Relaxed structures: Cu(001) on Ti-ended Ti2AlN(0001) (211 MAX structure)

The metal film is strained to fit the substrate, and the learned potential PET-MAD placed it. DFT then relaxed the substrate's upper half and the film's two nearest planes, with the rest of the film rigid.

The substrate's slab alone (10 Al, 10 N and 20 Ti atoms), relaxed in r2SCAN+rVV10:
40
Lattice="0 5.1458 0 -7.4273 -2.5729 0 0 0 29.8775" pbc="T T F"
Al -4.456 -0.858 5.5
Al -5.942 1.715 5.5
Al -2.971 1.715 5.5
Al 0 1.715 5.5
Al -1.485 4.288 5.5
Ti -5.942 -1.715 7.725
Ti -4.456 0.858 7.725
Ti -1.485 0.858 7.725
Ti -2.971 3.43 7.725
Ti 0 3.43 7.725
N -5.942 0 8.906
N -2.971 0 8.906
N 0 0 8.906
N -4.456 2.573 8.906
N -1.485 2.573 8.906
Ti -4.456 -0.858 10.068
Ti -5.942 1.715 10.068
Ti -2.971 1.715 10.068
Ti 0 1.715 10.068
Ti -1.486 4.288 10.068
Al -5.942 -1.715 12.303
Al -4.456 0.858 12.303
Al -1.485 0.858 12.303
Al -2.971 3.431 12.303
Al 0 3.431 12.303
Ti -4.458 -0.859 14.547
Ti -5.944 1.714 14.547
Ti -2.973 1.714 14.547
Ti -0.002 1.714 14.547
Ti -1.487 4.287 14.547
N -5.944 -0.002 15.709
N -2.973 -0.002 15.709
N -4.459 2.571 15.709
N -1.488 2.571 15.709
N -0.002 5.144 15.709
Ti -5.944 -1.717 16.838
Ti -4.458 0.856 16.838
Ti -1.487 0.856 16.838
Ti -2.973 3.429 16.838
Ti -0.002 3.429 16.838

The strained film alone (24 Cu atoms), relaxed in r2SCAN+rVV10:
24
Lattice="0 5.1458 0 -7.4273 -2.5729 0 0 0 29.8775" pbc="T T F"
Cu -6.437 -2.108 19.12
Cu -6.437 0.465 19.12
Cu -3.961 0.465 19.12
Cu -1.485 0.465 19.12
Cu -3.961 3.038 19.12
Cu -1.485 3.038 19.12
Cu -5.2 -0.822 20.853
Cu -2.724 -0.822 20.853
Cu -5.2 1.751 20.853
Cu -2.724 1.751 20.853
Cu -0.248 1.751 20.853
Cu -0.248 4.324 20.853
Cu -6.439 -2.107 22.665
Cu -6.439 0.466 22.665
Cu -3.963 0.466 22.665
Cu -1.487 0.466 22.665
Cu -3.963 3.039 22.665
Cu -1.487 3.039 22.665
Cu -5.201 -0.82 24.446
Cu -2.725 -0.82 24.446
Cu -5.201 1.753 24.446
Cu -2.725 1.753 24.446
Cu -0.249 1.753 24.446
Cu -0.249 4.326 24.446
